Relaxed structures: Im-3m Mo(110) on Pnma Sb2S3(100)

12 cells of Mo(110) on 2 of Sb2S3(100), with [1-12] along [010]; the film is strained by +2.9% and −0.5% in the plane and −0.9% along its normal. The learned potential PET-MAD placed the film on the substrate, for up to three pairs of terminations. DFT then relaxed up to 6 Å on each side of the interface, with the rest of the substrate held and the rest of the film rigid, and the same atoms of each slab alone.

The interface (Mo72S48Sb32), relaxed in r2SCAN+rVV10:
152
Lattice="7.6777 0 0 0 11.2201 0 0 0 48" pbc="T T F"
S 0.951 2.081 6.671
S 4.79 2.081 6.671
Sb 2.872 0.428 7.36
Sb 6.71 0.428 7.36
S 2.871 4.945 7.411
S 6.71 4.945 7.411
S 0.956 9.772 8.487
S 4.794 9.772 8.487
Sb 0.952 3.829 8.599
Sb 4.791 3.829 8.599
Sb 2.875 7.598 9.348
Sb 6.714 7.598 9.348
S 2.875 1.307 9.631
S 6.713 1.307 9.631
S 0.954 6.249 10.382
S 4.793 6.249 10.382
Sb 0.949 10.801 10.723
Sb 4.788 10.801 10.723
S 2.873 9.023 11.399
S 6.712 9.023 11.399
S 0.96 3.47 12.401
S 4.799 3.47 12.401
Sb 2.879 5.224 13.053
Sb 6.718 5.224 13.053
S 2.879 0.681 13.325
S 6.718 0.681 13.325
S 0.96 6.979 14.174
S 4.799 6.979 14.174
Sb 0.96 1.948 14.418
Sb 4.799 1.948 14.418
Sb 2.879 9.272 15.074
Sb 6.718 9.272 15.074
S 2.879 4.241 15.319
S 6.718 4.241 15.319
S 0.96 10.539 16.168
S 4.799 10.539 16.168
Sb 0.96 5.997 16.439
Sb 4.799 5.997 16.439
S 2.879 7.751 17.092
S 6.718 7.751 17.092
S 0.96 2.14 18.123
S 4.799 2.14 18.123
Sb 2.879 0.387 18.775
Sb 6.718 0.387 18.775
S 2.879 4.929 19.047
S 6.718 4.929 19.047
S 0.96 9.851 19.895
S 4.799 9.851 19.895
Sb 0.96 3.662 20.14
Sb 4.799 3.662 20.14
Sb 2.879 7.558 20.796
Sb 6.718 7.558 20.796
S 2.879 1.369 21.041
S 6.718 1.369 21.041
S 0.96 6.291 21.889
S 4.799 6.291 21.889
Sb 0.96 10.834 22.161
Sb 4.799 10.834 22.161
S 2.879 9.08 22.813
S 6.718 9.08 22.813
S 4.929 3.235 23.796
S 0.863 3.32 23.786
Sb 6.849 5.158 24.356
Sb 2.828 5.276 24.506
S 6.684 0.436 24.894
S 2.844 0.623 24.941
S 1.018 6.752 25.341
S 4.654 6.745 25.683
Sb 4.694 2.089 25.9
Sb 6.678 9.444 25.852
Sb 1.092 2.113 25.957
Sb 3.759 8.972 26.038
S 2.866 3.905 26.652
S 6.668 4.195 26.658
Sb 6.779 6.238 28.122
Sb 2.099 6.578 28.344
S 2.391 0.856 28.72
S 7.408 9.964 28.666
S 4.175 9.136 28.786
S 6.961 2.198 28.881
Mo 0.516 0.39 30.273
Mo 5.788 9.757 30.444
Mo 3.117 2.26 30.486
Mo 5.716 4.099 30.463
Mo 3.145 4.965 30.536
Mo 5.69 6.799 30.531
Mo 3.19 7.847 30.541
Mo 0.642 8.656 30.476
Mo 3.218 10.628 30.453
Mo 5.616 1.312 30.616
Mo 0.635 3.224 30.569
Mo 0.613 5.922 30.557
Mo 1.88 1.297 32.637
Mo 7.007 2.203 32.646
Mo 6.995 7.858 32.633
Mo 1.857 9.739 32.585
Mo 4.417 0.33 32.686
Mo 4.445 3.16 32.697
Mo 1.917 4.094 32.711
Mo 6.965 5.005 32.666
Mo 4.443 5.952 32.655
Mo 1.873 6.876 32.733
Mo 4.424 8.747 32.707
Mo 7.015 10.626 32.676
Mo 0.596 0.338 34.847
Mo 5.713 1.272 34.887
Mo 3.158 2.204 34.879
Mo 0.603 3.147 34.879
Mo 5.714 4.074 34.86
Mo 3.163 5.015 34.888
Mo 0.595 5.964 34.863
Mo 5.726 6.889 34.888
Mo 3.154 7.836 34.855
Mo 0.602 8.762 34.876
Mo 5.728 9.692 34.873
Mo 3.159 10.637 34.861
Mo 4.439 0.342 37.073
Mo 1.879 1.277 37.073
Mo 6.998 2.212 37.073
Mo 4.439 3.147 37.073
Mo 1.879 4.082 37.073
Mo 6.998 5.017 37.073
Mo 4.439 5.952 37.073
Mo 1.879 6.887 37.073
Mo 6.998 7.822 37.073
Mo 4.439 8.757 37.073
Mo 1.879 9.692 37.073
Mo 6.998 10.627 37.073
Mo 0.601 0.343 39.285
Mo 5.72 1.278 39.285
Mo 3.16 2.213 39.285
Mo 0.601 3.148 39.285
Mo 5.72 4.083 39.285
Mo 3.16 5.018 39.285
Mo 0.601 5.953 39.285
Mo 5.72 6.888 39.285
Mo 3.16 7.823 39.285
Mo 0.601 8.758 39.285
Mo 5.72 9.693 39.285
Mo 3.16 10.628 39.285
Mo 4.441 0.341 41.365
Mo 1.881 1.276 41.365
Mo 7 2.211 41.365
Mo 4.441 3.146 41.365
Mo 1.881 4.081 41.365
Mo 7 5.016 41.365
Mo 4.441 5.951 41.365
Mo 1.881 6.886 41.365
Mo 7 7.821 41.365
Mo 4.441 8.756 41.365
Mo 1.881 9.691 41.365
Mo 7 10.626 41.365

The strained slab of Im-3m Mo(110) alone (Mo72), relaxed in r2SCAN+rVV10:
72
Lattice="7.6777 0 0 0 11.2201 0 0 0 24" pbc="T T F"
Mo 0.584 0.327 6.593
Mo 5.702 1.262 6.593
Mo 3.143 2.197 6.593
Mo 0.584 3.132 6.593
Mo 5.702 4.067 6.593
Mo 3.143 5.002 6.593
Mo 0.584 5.937 6.593
Mo 5.702 6.872 6.593
Mo 3.143 7.807 6.593
Mo 0.584 8.742 6.593
Mo 5.702 9.677 6.593
Mo 3.143 10.612 6.593
Mo 4.423 0.327 8.667
Mo 1.864 1.262 8.667
Mo 6.982 2.197 8.667
Mo 4.423 3.132 8.667
Mo 1.864 4.067 8.667
Mo 6.982 5.002 8.667
Mo 4.423 5.937 8.667
Mo 1.864 6.872 8.667
Mo 6.982 7.807 8.667
Mo 4.423 8.742 8.667
Mo 1.864 9.677 8.667
Mo 6.982 10.612 8.667
Mo 0.584 0.327 10.885
Mo 5.703 1.262 10.885
Mo 3.144 2.197 10.885
Mo 0.584 3.132 10.885
Mo 5.703 4.067 10.885
Mo 3.144 5.002 10.885
Mo 0.584 5.937 10.885
Mo 5.703 6.872 10.885
Mo 3.144 7.807 10.885
Mo 0.584 8.742 10.885
Mo 5.703 9.677 10.885
Mo 3.144 10.612 10.885
Mo 4.423 0.327 13.093
Mo 1.863 1.262 13.093
Mo 6.982 2.197 13.093
Mo 4.423 3.132 13.093
Mo 1.863 4.067 13.093
Mo 6.982 5.002 13.093
Mo 4.423 5.937 13.093
Mo 1.863 6.872 13.093
Mo 6.982 7.807 13.093
Mo 4.423 8.742 13.093
Mo 1.863 9.677 13.093
Mo 6.982 10.612 13.093
Mo 0.585 0.328 15.305
Mo 5.704 1.263 15.305
Mo 3.144 2.198 15.305
Mo 0.585 3.133 15.305
Mo 5.704 4.068 15.305
Mo 3.144 5.003 15.305
Mo 0.585 5.938 15.305
Mo 5.704 6.873 15.305
Mo 3.144 7.808 15.305
Mo 0.585 8.743 15.305
Mo 5.704 9.678 15.305
Mo 3.144 10.613 15.305
Mo 4.425 0.326 17.385
Mo 1.865 1.261 17.385
Mo 6.984 2.196 17.385
Mo 4.425 3.131 17.385
Mo 1.865 4.066 17.385
Mo 6.984 5.001 17.385
Mo 4.425 5.936 17.385
Mo 1.865 6.871 17.385
Mo 6.984 7.806 17.385
Mo 4.425 8.741 17.385
Mo 1.865 9.676 17.385
Mo 6.984 10.611 17.385
